Relaxed surfaces of AlCo4B4 (Immm)

Miller indices refer to the conventional cell with roughly a = 3.0 Å, b = 2.8 Å, c = 18.1 Å. A slab's termination, or an adsorbate's site, needn't be the most stable one. Unless it was free, the lattice is the bulk crystal's, which may come from another functional.

A (001) slab (4 Al, 16 B and 16 Co atoms), relaxed in RPBE:
36
Lattice="5.7258 0 0 0.0002 6.0042 0 0 0 23.1549" pbc="T T F"
Al 0 6.003 7.064
Al 2.863 6.003 7.064
Co 1.431 1.507 8.694
Co 4.294 1.507 8.694
Co 1.432 4.495 8.695
Co 4.294 4.495 8.695
B 0 3.001 9.21
B 2.863 3.001 9.21
B 0 6.003 9.285
B 2.863 6.003 9.285
B 0 1.514 10.271
B 2.863 1.514 10.271
B 0 4.488 10.268
B 2.863 4.488 10.268
Co 1.431 0.004 10.775
Co 4.294 0.004 10.775
Co 1.432 2.998 10.763
Co 4.294 2.998 10.763
Co 0 1.505 12.392
Co 2.863 1.505 12.392
Co 0 4.499 12.38
Co 2.863 4.499 12.38
B 1.431 0.015 12.887
B 4.294 0.015 12.887
B 1.432 2.989 12.884
B 4.294 2.989 12.884
B 1.431 1.502 13.945
B 4.294 1.502 13.945
B 1.432 4.504 13.87
B 4.294 4.504 13.87
Co 0 0.008 14.46
Co 2.863 0.008 14.46
Co 0 2.996 14.461
Co 2.863 2.996 14.461
Al 1.432 4.504 16.091
Al 4.295 4.504 16.091

A (001) slab with H added as an adsorbate (4 Al, 16 B, 16 Co and 1 H atoms), relaxed in RPBE with the first 22 atoms held:
37
Lattice="5.7258 0 0 0.0002 6.0042 0 0 0 23.1549" pbc="T T F"
Al 0 6.003 5.814
Al 2.863 6.003 5.814
Co 1.431 1.507 7.444
Co 4.294 1.507 7.444
Co 1.432 4.495 7.445
Co 4.294 4.495 7.445
B 0 3.001 7.96
B 2.863 3.001 7.96
B 0 6.003 8.035
B 2.863 6.003 8.035
B 0 1.514 9.021
B 2.863 1.514 9.021
B 0 4.488 9.018
B 2.863 4.488 9.018
Co 1.431 0.004 9.525
Co 4.294 0.004 9.525
Co 1.431 2.998 9.513
Co 4.294 2.998 9.513
Co 0 1.505 11.142
Co 2.863 1.505 11.142
Co 0 4.499 11.13
Co 2.863 4.499 11.13
B 1.431 0.021 11.63
B 4.294 0.012 11.645
B 1.431 2.982 11.627
B 4.294 2.991 11.641
B 1.432 4.504 12.571
B 4.294 4.504 12.642
B 1.431 1.502 12.69
B 4.294 1.502 12.707
Co 0.003 3.005 13.221
Co 2.86 3.005 13.221
Co 0.005 6.002 13.22
Co 2.859 6.002 13.22
Al 1.432 4.502 14.759
Al 4.294 4.498 14.896
H 4.294 4.505 16.503

A (001) slab with H added as an adsorbate (4 Al, 16 B, 16 Co and 1 H atoms), relaxed in RPBE with the first 22 atoms held:
37
Lattice="5.7258 0 0 0.0002 6.0042 0 0 0 23.1549" pbc="T T F"
Al 0 6.003 5.814
Al 2.863 6.003 5.814
Co 1.431 1.507 7.444
Co 4.294 1.507 7.444
Co 1.432 4.495 7.445
Co 4.294 4.495 7.445
B 0 3.001 7.96
B 2.863 3.001 7.96
B 0 6.003 8.035
B 2.863 6.003 8.035
B 0 1.514 9.021
B 2.863 1.514 9.021
B 0 4.488 9.018
B 2.863 4.488 9.018
Co 1.431 0.004 9.525
Co 4.294 0.004 9.525
Co 1.432 2.998 9.513
Co 4.294 2.998 9.513
Co 0 1.505 11.142
Co 2.863 1.505 11.142
Co 0 4.499 11.13
Co 2.863 4.499 11.13
B 1.439 0.013 11.64
B 4.287 0.013 11.64
B 1.439 2.99 11.638
B 4.287 2.99 11.638
B 1.426 4.503 12.63
B 4.3 4.503 12.63
B 1.424 1.502 12.699
B 4.301 1.502 12.699
Co 2.863 0.044 13.241
Co 0 3.002 13.174
Co 2.863 2.961 13.242
Co 0 6.004 13.172
Al 1.439 4.503 14.839
Al 4.287 4.503 14.839
H 0 4.502 15.988

A (001) slab with H added as an adsorbate (4 Al, 16 B, 16 Co and 1 H atoms), relaxed in RPBE with the first 22 atoms held:
37
Lattice="5.7258 0 0 0.0002 6.0042 0 0 0 23.1549" pbc="T T F"
Al 0 6.003 5.814
Al 2.863 6.003 5.814
Co 1.431 1.507 7.444
Co 4.294 1.507 7.444
Co 1.432 4.495 7.445
Co 4.294 4.495 7.445
B 0 3.001 7.96
B 2.863 3.001 7.96
B 0 6.003 8.035
B 2.863 6.003 8.035
B 0 1.514 9.021
B 2.863 1.514 9.021
B 0 4.488 9.018
B 2.863 4.488 9.018
Co 1.431 0.004 9.525
Co 4.294 0.004 9.525
Co 1.431 2.998 9.513
Co 4.294 2.998 9.513
Co 0 1.505 11.142
Co 2.863 1.505 11.142
Co 0 4.499 11.13
Co 2.863 4.499 11.13
B 1.43 0.013 11.636
B 4.296 0.013 11.636
B 1.432 2.993 11.628
B 4.294 2.993 11.628
B 1.443 4.506 12.627
B 4.283 4.506 12.627
B 1.417 1.51 12.691
B 4.308 1.51 12.691
Co 2.863 0.056 13.238
Co 0 3.003 13.189
Co 2.863 2.983 13.2
Co 0 6.001 13.18
H 2.863 5.858 14.846
Al 1.439 4.437 14.859
Al 4.287 4.437 14.859

A (001) slab with S added as an adsorbate (4 Al, 16 B, 16 Co and 1 S atoms), relaxed in RPBE with the first 22 atoms held:
37
Lattice="5.7258 0 0 0.0002 6.0042 0 0 0 23.1549" pbc="T T F"
Al 0 6.003 5.814
Al 2.863 6.003 5.814
Co 1.431 1.507 7.444
Co 4.294 1.507 7.444
Co 1.432 4.495 7.445
Co 4.294 4.495 7.445
B 0 3.001 7.96
B 2.863 3.001 7.96
B 0 6.003 8.035
B 2.863 6.003 8.035
B 0 1.514 9.021
B 2.863 1.514 9.021
B 0 4.488 9.018
B 2.863 4.488 9.018
Co 1.431 0.004 9.525
Co 4.294 0.004 9.525
Co 1.431 2.998 9.513
Co 4.294 2.998 9.513
Co 0 1.505 11.142
Co 2.863 1.505 11.142
Co 0 4.499 11.13
Co 2.863 4.499 11.13
B 1.441 0.013 11.635
B 4.285 0.013 11.635
B 1.441 2.989 11.632
B 4.285 2.989 11.632
B 1.43 4.503 12.626
B 4.296 4.503 12.626
B 1.426 1.502 12.698
B 4.299 1.502 12.698
Co 2.863 0.034 13.245
Co 0 3.026 13.162
Co 2.863 2.969 13.246
Co 0 5.979 13.163
Al 1.465 4.501 14.865
Al 4.261 4.501 14.865
S 0 4.51 16.566

A (001) slab with S added as an adsorbate (4 Al, 16 B, 16 Co and 1 S atoms), relaxed in RPBE with the first 22 atoms held:
37
Lattice="5.7258 0 0 0.0002 6.0042 0 0 0 23.1549" pbc="T T F"
Al 0 6.003 5.814
Al 2.863 6.003 5.814
Co 1.431 1.507 7.444
Co 4.294 1.507 7.444
Co 1.432 4.495 7.445
Co 4.294 4.495 7.445
B 0 3.001 7.96
B 2.863 3.001 7.96
B 0 6.003 8.035
B 2.863 6.003 8.035
B 0 1.514 9.021
B 2.863 1.514 9.021
B 0 4.488 9.018
B 2.863 4.488 9.018
Co 1.431 0.004 9.525
Co 4.294 0.004 9.525
Co 1.432 2.998 9.513
Co 4.294 2.998 9.513
Co 0 1.505 11.142
Co 2.863 1.505 11.142
Co 0 4.499 11.13
Co 2.863 4.499 11.13
B 1.425 0.014 11.626
B 4.3 0.014 11.626
B 1.439 2.99 11.633
B 4.287 2.99 11.633
B 1.449 4.505 12.61
B 4.277 4.505 12.61
B 1.424 1.502 12.692
B 4.302 1.502 12.692
Co 0 0.033 13.236
Co 2.863 0.004 13.187
Co 0 3.014 13.154
Co 2.863 2.968 13.268
Al 1.373 4.643 14.829
Al 4.354 4.643 14.829
S 2.863 3.186 15.73
